Relaxed point defects in TiCoRu2Al2 (P-3m1)

Each is one defect in a periodic cell, named by the atoms that it adds and removes. Nearby atoms may have rearranged, and its site needn't be the most stable one. Unless it was free, the lattice is the bulk crystal's, which may come from another functional.

One Ti vacancy (Al24Co12Ru24Ti11, net moment 2.2 μB), relaxed in r2SCAN:
71
Lattice="8.4054 0 -5.1286 -4.2027 7.2793 -5.1286 4.2027 7.2793 5.1286" pbc="T T T"
Co 4.203 7.279 -7.863
Al 2.085 6.052 -6.838
Al 6.324 6.059 -6.838
Al 4.199 9.727 -6.838
Ru 4.209 4.855 -6.04
Ru 2.1 8.486 -6.04
Ru 6.299 8.497 -6.04
Ti 2.101 3.64 -5.129
Ti 6.324 3.615 -5.128
Ti -0.032 7.275 -5.128
Ti 4.203 7.279 -5.106
Ti 6.316 10.949 -5.128
Ru 8.408 2.348 -4.231
Ru 4.202 2.436 -4.238
Ru -2.171 6.104 -4.231
Ru 2.091 6.068 -4.232
Ru 6.308 6.056 -4.232
Ru 0.008 9.702 -4.238
Ru 4.209 9.714 -4.232
Ru 8.398 9.7 -4.238
Ru 6.371 13.387 -4.231
Al 6.265 1.239 -3.426
Al 8.4 4.801 -3.413
Al -0.043 4.883 -3.413
Al 4.201 4.856 -3.414
Al -2.059 8.513 -3.426
Al 2.105 8.493 -3.414
Al 6.303 8.489 -3.414
Al 8.402 12.086 -3.426
Al 4.25 12.154 -3.413
Co 4.203 0 -2.564
Co -2.101 3.64 -2.564
Co 2.094 3.646 -2.573
Co 6.295 3.636 -2.555
Co 0.001 7.289 -2.555
Co 4.203 7.279 -2.564
Co 8.404 7.27 -2.573
Co 2.11 10.922 -2.573
Co 6.311 10.913 -2.555
Al 4.155 2.405 -1.715
Al 0.003 2.473 -1.703
Al 10.465 6.046 -1.703
Al 2.103 6.069 -1.714
Al 6.301 6.066 -1.714
Al 4.205 9.703 -1.714
Al 8.448 9.675 -1.715
Al 0.005 9.758 -1.715
Al 2.14 13.319 -1.703
Ru 2.034 1.172 -0.897
Ru 4.196 4.845 -0.896
Ru 0.008 4.858 -0.89
Ru 8.397 4.857 -0.89
Ru 2.098 8.502 -0.896
Ru 6.315 8.491 -0.896
Ru 10.576 8.455 -0.897
Ru 4.203 12.123 -0.89
Ru -0.002 12.211 -0.897
Ti 2.09 3.61 -0.001
Ti 6.304 3.64 0
Ti 0 7.279 0
Ti 4.203 7.279 -0.023
Ti 8.437 7.284 -0.001
Ti 2.082 10.944 -0.001
Ru 2.106 6.061 0.912
Ru 6.306 6.073 0.912
Ru 4.196 9.704 0.912
Al 4.207 4.832 1.71
Al 2.081 8.5 1.71
Al 6.321 8.506 1.71
Co 2.101 3.64 2.564
Co 4.203 7.279 2.734

One Co vacancy (Al24Co11Ru24Ti12), relaxed in r2SCAN:
71
Lattice="8.4054 0 -5.1286 -4.2027 7.2793 -5.1286 4.2027 7.2793 5.1286" pbc="T T T"
Ti 4.203 7.279 -10.236
Al 2.05 6.042 -6.824
Al 6.351 6.034 -6.824
Al 4.207 9.762 -6.824
Ru 4.2 4.851 -6.049
Ru 2.101 8.496 -6.049
Ru 6.307 8.491 -6.049
Ti 6.304 3.64 -5.129
Ti 0 7.279 -5.129
Ti 4.203 7.279 -5.149
Ti 6.304 10.919 -5.129
Ru 4.188 2.444 -4.243
Ru 8.408 2.428 -4.208
Ru -2.101 6.063 -4.208
Ru 2.103 6.069 -4.239
Ru 6.301 6.066 -4.239
Ru 0.022 9.709 -4.243
Ru 4.204 9.704 -4.239
Ru 8.398 9.685 -4.243
Ru 6.301 13.347 -4.208
Al 6.258 1.245 -3.433
Al 0.011 4.844 -3.399
Al 4.201 4.866 -3.414
Al 8.408 4.867 -3.399
Al -2.05 8.517 -3.433
Al 2.114 8.487 -3.414
Al 6.293 8.484 -3.414
Al 4.19 12.127 -3.399
Al 8.401 12.076 -3.433
Co 4.205 0.007 -2.563
Co 2.101 3.64 -2.564
Co 6.311 3.641 -2.566
Co -0.002 7.272 -2.566
Co 4.203 7.279 -2.585
Co 8.405 7.279 -2.564
Co -2.096 10.914 -2.563
Co 2.101 10.919 -2.564
Co 6.299 10.924 -2.566
Co 10.5 10.917 -2.563
Al 0.002 2.413 -1.715
Al 4.192 2.435 -1.729
Al 2.108 6.062 -1.718
Al 6.304 6.074 -1.718
Al 10.517 6.074 -1.715
Al 0.013 9.71 -1.729
Al 4.196 9.702 -1.718
Al 8.403 9.692 -1.729
Al 2.089 13.351 -1.715
Ru 2.1 1.211 -0.889
Ru 0.014 4.835 -0.886
Ru 4.208 4.854 -0.901
Ru 8.413 4.874 -0.886
Ru 2.1 8.488 -0.901
Ru 6.301 8.497 -0.901
Ru 10.51 8.493 -0.889
Ru -0.002 12.134 -0.889
Ru 4.18 12.129 -0.886
Ti 2.118 3.638 0.002
Ti 6.314 3.653 -0.002
Ti 0.007 7.264 -0.002
Ti 4.203 7.279 0
Ti 8.399 7.295 0.002
Ti 2.092 10.905 0.002
Ti 6.287 10.921 -0.002
Ru 2.105 6.062 0.901
Ru 6.306 6.071 0.901
Ru 4.198 9.705 0.901
Al 4.21 4.857 1.718
Al 2.101 8.485 1.718
Al 6.297 8.497 1.718
Co 4.203 7.279 2.585

One Ru vacancy (Al24Co12Ru23Ti12), relaxed in r2SCAN:
71
Lattice="8.4054 0 -5.1286 -4.2027 7.2793 -5.1286 4.2027 7.2793 5.1286" pbc="T T T"
Co 6.315 3.632 -7.676
Co 4.203 7.25 -7.676
Al 4.203 9.706 -6.925
Al 2.102 6.057 -6.833
Al 6.31 6.062 -6.834
Ru 4.228 4.833 -6.01
Ru 2.112 8.499 -6.049
Ru 6.293 8.499 -6.049
Ti 8.404 0.038 -5.112
Ti 2.107 3.639 -5.127
Ti 6.338 3.622 -5.112
Ti 0.006 7.281 -5.125
Ti 4.206 7.283 -5.127
Ti 8.401 7.284 -5.125
Ti 2.103 10.914 -5.127
Ti 6.299 10.92 -5.127
Ru 4.224 2.423 -4.218
Ru 6.312 6.048 -4.222
Ru -2.109 6.086 -4.218
Ru 2.102 6.067 -4.227
Ru -0.02 9.708 -4.222
Ru 4.203 9.706 -4.242
Ru 8.405 9.706 -4.227
Ru 6.316 13.361 -4.222
Al 6.341 1.235 -3.422
Al 8.405 4.81 -3.422
Al -0.004 4.85 -3.43
Al 4.198 4.855 -3.405
Al -2.139 8.514 -3.422
Al 2.102 8.497 -3.421
Al 6.299 8.491 -3.421
Al 4.207 12.129 -3.421
Al 8.406 12.127 -3.405
Co 4.212 0.001 -2.571
Co -0.005 7.287 -2.571
Co 4.201 7.274 -2.563
Co 8.402 7.271 -2.571
Co 2.098 10.923 -2.563
Co 6.31 10.92 -2.563
Co 2.089 3.634 -2.547
Co 6.278 3.654 -2.547
Co -2.076 10.934 -2.547
Al 0 2.426 -1.732
Al 4.196 2.424 -1.705
Al 2.101 6.068 -1.712
Al 6.296 6.07 -1.704
Al 10.508 6.073 -1.705
Al 0.008 9.711 -1.704
Al 4.203 9.706 -1.725
Al 8.404 9.704 -1.712
Al 2.103 13.345 -1.712
Ru 2.087 1.22 -0.902
Ru 0.001 4.837 -0.902
Ru 4.173 4.842 -0.881
Ru 8.405 4.84 -0.92
Ru 2.098 8.489 -0.903
Ru 6.308 8.491 -0.903
Ru 10.52 8.502 -0.902
Ru 4.202 12.137 -0.903
Ru 0.005 12.164 -0.881
Ti 2.069 3.619 0.017
Ti 4.199 7.275 0.001
Ti 8.403 7.273 0.004
Ti 2.099 10.924 0.001
Ru 2.087 6.05 0.911
Ru 6.305 6.065 0.901
Ru 4.203 9.706 0.885
Al 4.207 4.856 1.724
Al 2.106 8.49 1.699
Al 6.304 8.498 1.699
Co 4.204 7.292 2.581

One Al vacancy (Al23Co12Ru24Ti12, net moment 1.2 μB), relaxed in r2SCAN:
71
Lattice="8.4054 0 -5.1286 -4.2027 7.2793 -5.1286 4.2027 7.2793 5.1286" pbc="T T T"
Co 6.302 3.641 -7.694
Co 4.201 7.279 -7.683
Co 6.305 10.918 -7.683
Al 2.087 6.076 -6.84
Al 6.324 6.067 -6.845
Ru 4.203 9.706 -6.812
Ru 4.211 4.892 -6.013
Ru 2.132 8.513 -6.02
Ru 6.271 8.509 -6.02
Ti 2.095 3.646 -5.127
Ti 6.302 3.652 -5.131
Ti -0.029 7.258 -5.121
Ti 4.202 7.302 -5.094
Ti 2.121 10.908 -5.094
Ti 6.285 10.908 -5.094
Ru 4.201 2.436 -4.232
Ru 8.405 2.427 -4.185
Ru -2.108 6.06 -4.232
Ru 2.104 6.094 -4.234
Ru 6.304 6.099 -4.229
Ru 0.028 9.689 -4.229
Ru 8.38 9.694 -4.234
Ru 6.276 13.329 -4.229
Al 6.289 1.203 -3.415
Al 0.003 4.85 -3.414
Al 4.195 4.858 -3.407
Al 8.404 4.871 -3.415
Al -2.085 8.485 -3.415
Al 2.141 8.512 -3.412
Al 6.267 8.518 -3.412
Al 4.2 12.088 -3.412
Al 8.405 12.124 -3.407
Co 2.104 3.641 -2.565
Co 6.305 3.641 -2.554
Co 0.014 7.271 -2.556
Co 8.406 7.295 -2.556
Co 4.189 14.551 -2.556
Co 4.207 7.247 -2.545
Co 2.072 10.932 -2.545
Co 6.33 10.938 -2.545
Al 4.203 9.706 -1.805
Al 0 2.427 -1.731
Al 4.193 2.409 -1.716
Al 2.108 6.053 -1.715
Al 6.32 6.074 -1.712
Al 10.496 6.083 -1.716
Al -0.001 9.689 -1.712
Al 8.414 9.718 -1.715
Al 2.086 13.347 -1.715
Ru 2.09 1.213 -0.891
Ru 0.006 4.844 -0.891
Ru 4.232 4.827 -0.884
Ru 8.408 4.816 -0.891
Ru 2.12 8.495 -0.916
Ru 6.293 8.507 -0.916
Ru 10.512 8.503 -0.891
Ru -0.038 12.12 -0.884
Ru 4.196 12.115 -0.916
Ti 2.113 3.635 -0.003
Ti 0.033 7.265 0.007
Ti 4.211 7.282 0.001
Ti 8.401 7.315 0.007
Ti 12.598 7.272 -0.003
Ti 2.1 10.91 0.001
Ru 6.327 6.05 0.894
Ru 2.11 6.064 0.896
Ru 4.203 9.706 0.884
Al 4.21 4.857 1.722
Al 2.102 8.497 1.714
Al 6.3 8.491 1.714
Co 4.203 7.276 2.564
